Relaxed structures: Cd3Zn2Se4Te

In Cd3Zn2Se4Te, every Zn atom was replaced by Be, Mg or Hg. Each began in the structure of Cd3Zn2Se4Te, and the atoms and the lattice relaxed within its symmetry.

Cd3Zn2Se4Te (Imm2), relaxed in PBEsol (our DFT code):
{"group": "Imm2", "cell": {"a": 4.211, "b": 21.352, "c": 5.928}, "sites": [["Cd", "2a", 0, 0, 0.9974], ["Cd", "4d", 0, 0.3867, 0.0295], ["Se", "4d", 0, 0.1097, 0.7941], ["Se", "4d", 0, 0.2907, 0.752], ["Te", "2b", 0, 0.5, 0.7978], ["Zn", "4d", 0, 0.2041, 0.027]]}

Cd3Zn2Se4Te (Imm2), relaxed in LDA (VASP):
{"group": "Imm2", "cell": {"a": 4.168, "b": 21.137, "c": 5.872}, "sites": [["Cd", "2a", 0, 0, 0.0035], ["Cd", "4d", 0, 0.3868, 0.971], ["Se", "4d", 0, 0.1099, 0.2055], ["Se", "4d", 0, 0.2905, 0.2482], ["Te", "2b", 0, 0.5, 0.2024], ["Zn", "4d", 0, 0.2042, 0.9721]]}

Cd3Zn2Se4Te (Imm2), relaxed in r2SCAN+D3(BJ)-ATM+SOC (our DFT code):
{"group": "Imm2", "cell": {"a": 4.221, "b": 21.483, "c": 5.936}, "sites": [["Cd", "2a", 0, 0, 0.9961], ["Cd", "4d", 0, 0.3864, 0.0292], ["Se", "4d", 0, 0.11, 0.7954], ["Se", "4d", 0, 0.2905, 0.7514], ["Te", "2b", 0, 0.5, 0.7992], ["Zn", "4d", 0, 0.2042, 0.0266]]}

Cd3Zn2Se4Te (Imm2), relaxed in PBE0-1/3 (our DFT code):
{"group": "Imm2", "cell": {"a": 4.244, "b": 21.517, "c": 5.981}, "sites": [["Cd", "2a", 0, 0, 0.0019], ["Cd", "4d", 0, 0.3872, 0.9699], ["Se", "4d", 0, 0.1094, 0.2069], ["Se", "4d", 0, 0.2913, 0.2465], ["Te", "2b", 0, 0.5, 0.2037], ["Zn", "4d", 0, 0.2039, 0.9737]]}

Cd3Be2Se4Te (Imm2), relaxed in PBEsol (our DFT code):
{"group": "Imm2", "cell": {"a": 4.028, "b": 21.001, "c": 5.636}, "sites": [["Be", "4d", 0, 0.2082, 0.0134], ["Cd", "2a", 0, 0, 0.9983], ["Cd", "4d", 0, 0.3787, 0.0254], ["Se", "4d", 0, 0.1166, 0.8199], ["Se", "4d", 0, 0.2834, 0.7277], ["Te", "2b", 0, 0.5, 0.8295]]}

Cd3Be2Se4Te (Imm2), relaxed in LDA (VASP):
{"group": "Imm2", "cell": {"a": 3.995, "b": 20.801, "c": 5.595}, "sites": [["Be", "4d", 0, 0.2083, 0.0152], ["Cd", "2a", 0, 0, 0.9965], ["Cd", "4d", 0, 0.3791, 0.0249], ["Se", "4d", 0, 0.1167, 0.8197], ["Se", "4d", 0, 0.2833, 0.7283], ["Te", "2b", 0, 0.5, 0.8278]]}

Cd3Be2Se4Te (Imm2), relaxed in r2SCAN+D3(BJ)-ATM+SOC (our DFT code):
{"group": "Imm2", "cell": {"a": 4.041, "b": 21.186, "c": 5.635}, "sites": [["Be", "4d", 0, 0.2082, 0.9882], ["Cd", "2a", 0, 0, 0.0033], ["Cd", "4d", 0, 0.3787, 0.9753], ["Se", "4d", 0, 0.1168, 0.1784], ["Se", "4d", 0, 0.2834, 0.2717], ["Te", "2b", 0, 0.5, 0.169]]}

Cd3Be2Se4Te (Imm2), relaxed in TM (VASP):
{"group": "Imm2", "cell": {"a": 4.002, "b": 21.277, "c": 5.593}, "sites": [["Be", "4d", 0, 0.2084, 0.9881], ["Cd", "2a", 0, 0, 0.0042], ["Cd", "4d", 0, 0.3775, 0.9793], ["Se", "4d", 0, 0.117, 0.1744], ["Se", "4d", 0, 0.2821, 0.2756], ["Te", "2b", 0, 0.5, 0.1606]]}

Cd3Be2Se4Te (Imm2), relaxed in PBE0-1/3 (our DFT code):
{"group": "Imm2", "cell": {"a": 4.055, "b": 21.134, "c": 5.667}, "sites": [["Be", "4d", 0, 0.2082, 0.9893], ["Cd", "2a", 0, 0, 0], ["Cd", "4d", 0, 0.3788, 0.9735], ["Se", "4d", 0, 0.1167, 0.18], ["Se", "4d", 0, 0.2837, 0.2715], ["Te", "2b", 0, 0.5, 0.171]]}

Cd3Mg2Se4Te (Imm2), relaxed in PBEsol (our DFT code):
{"group": "Imm2", "cell": {"a": 4.328, "b": 21.57, "c": 6.084}, "sites": [["Cd", "2a", 0, 0, 0.9955], ["Cd", "4d", 0, 0.3916, 0.0304], ["Mg", "4d", 0, 0.2011, 0.0345], ["Se", "4d", 0, 0.1057, 0.7794], ["Se", "4d", 0, 0.2944, 0.7679], ["Te", "2b", 0, 0.5, 0.7806]]}

Cd3Mg2Se4Te (Imm2), relaxed in LDA (VASP):
{"group": "Imm2", "cell": {"a": 4.288, "b": 21.348, "c": 6.026}, "sites": [["Cd", "2a", 0, 0, 0.0049], ["Cd", "4d", 0, 0.3916, 0.9698], ["Mg", "4d", 0, 0.2011, 0.9647], ["Se", "4d", 0, 0.1059, 0.2206], ["Se", "4d", 0, 0.2942, 0.2324], ["Te", "2b", 0, 0.5, 0.2195]]}

Cd3Mg2Se4Te (Imm2), relaxed in r2SCAN+D3(BJ)-ATM+SOC (our DFT code):
{"group": "Imm2", "cell": {"a": 4.33, "b": 21.669, "c": 6.083}, "sites": [["Cd", "2a", 0, 0, 0.9938], ["Cd", "4d", 0, 0.391, 0.0302], ["Mg", "4d", 0, 0.2017, 0.0339], ["Se", "4d", 0, 0.1066, 0.7821], ["Se", "4d", 0, 0.2938, 0.7657], ["Te", "2b", 0, 0.5, 0.7827]]}

Cd3Mg2Se4Te (Imm2), relaxed in TM (VASP):
{"group": "Imm2", "cell": {"a": 4.325, "b": 21.669, "c": 6.068}, "sites": [["Cd", "2a", 0, 0, 0.9934], ["Cd", "4d", 0, 0.3906, 0.0293], ["Mg", "4d", 0, 0.2016, 0.0346], ["Se", "4d", 0, 0.1068, 0.7828], ["Se", "4d", 0, 0.2933, 0.7649], ["Te", "2b", 0, 0.5, 0.7839]]}

Cd3Mg2Se4Te (Imm2), relaxed in PBE0-1/3 (our DFT code):
{"group": "Imm2", "cell": {"a": 4.341, "b": 21.706, "c": 6.111}, "sites": [["Cd", "2a", 0, 0, 0.9957], ["Cd", "4d", 0, 0.3912, 0.0307], ["Mg", "4d", 0, 0.2016, 0.0329], ["Se", "4d", 0, 0.1062, 0.7814], ["Se", "4d", 0, 0.2942, 0.7663], ["Te", "2b", 0, 0.5, 0.7822]]}

Cd3Mg2Se4Te (Imm2), relaxed in HSE06 (our DFT code):
{"group": "Imm2", "cell": {"a": 4.355, "b": 21.768, "c": 6.128}, "sites": [["Cd", "2a", 0, 0, 0.0038], ["Cd", "4d", 0, 0.3911, 0.9693], ["Mg", "4d", 0, 0.2016, 0.9673], ["Se", "4d", 0, 0.1063, 0.2184], ["Se", "4d", 0, 0.2942, 0.2341], ["Te", "2b", 0, 0.5, 0.2176]]}

Cd3Hg2Se4Te (Imm2), relaxed in PBEsol (our DFT code):
{"group": "Imm2", "cell": {"a": 4.379, "b": 21.85, "c": 6.172}, "sites": [["Cd", "2a", 0, 0, 0.996], ["Cd", "4d", 0, 0.3942, 0.0293], ["Hg", "4d", 0, 0.1976, 0.0368], ["Se", "4d", 0, 0.1023, 0.7697], ["Se", "4d", 0, 0.2969, 0.7795], ["Te", "2b", 0, 0.5, 0.7737]]}

Cd3Hg2Se4Te (Imm2), relaxed in LDA (VASP):
{"group": "Imm2", "cell": {"a": 4.341, "b": 21.651, "c": 6.117}, "sites": [["Cd", "2a", 0, 0, 0.9962], ["Cd", "4d", 0, 0.3945, 0.0294], ["Hg", "4d", 0, 0.1977, 0.0366], ["Se", "4d", 0, 0.1022, 0.7694], ["Se", "4d", 0, 0.297, 0.7801], ["Te", "2b", 0, 0.5, 0.7733]]}

Cd3Hg2Se4Te (Imm2), relaxed in r2SCAN+D3(BJ)-ATM+SOC (our DFT code):
{"group": "Imm2", "cell": {"a": 4.395, "b": 21.907, "c": 6.184}, "sites": [["Cd", "2a", 0, 0, 0.9956], ["Cd", "4d", 0, 0.3935, 0.0288], ["Hg", "4d", 0, 0.197, 0.0384], ["Se", "4d", 0, 0.1026, 0.7696], ["Se", "4d", 0, 0.2962, 0.7783], ["Te", "2b", 0, 0.5, 0.7745]]}

Cd3Hg2Se4Te (Imm2), relaxed in TM (VASP):
{"group": "Imm2", "cell": {"a": 4.402, "b": 21.881, "c": 6.183}, "sites": [["Cd", "2a", 0, 0, 0.9933], ["Cd", "4d", 0, 0.3922, 0.0213], ["Hg", "4d", 0, 0.1904, 0.0518], ["Se", "4d", 0, 0.1017, 0.7625], ["Se", "4d", 0, 0.2929, 0.7821], ["Te", "2b", 0, 0.5, 0.7718]]}

Cd3Hg2Se4Te (Imm2), relaxed in PBE0-1/3 (our DFT code):
{"group": "Imm2", "cell": {"a": 4.397, "b": 21.979, "c": 6.21}, "sites": [["Cd", "2a", 0, 0, 0.9976], ["Cd", "4d", 0, 0.394, 0.03], ["Hg", "4d", 0, 0.1982, 0.0347], ["Se", "4d", 0, 0.1026, 0.7715], ["Se", "4d", 0, 0.297, 0.7774], ["Te", "2b", 0, 0.5, 0.7754]]}

Cd3Hg2Se4Te (Imm2), relaxed in HSE06 (our DFT code):
{"group": "Imm2", "cell": {"a": 4.416, "b": 22.061, "c": 6.233}, "sites": [["Cd", "2a", 0, 0, 0.0022], ["Cd", "4d", 0, 0.3941, 0.97], ["Hg", "4d", 0, 0.1982, 0.9652], ["Se", "4d", 0, 0.1025, 0.2288], ["Se", "4d", 0, 0.2971, 0.2223], ["Te", "2b", 0, 0.5, 0.2249]]}
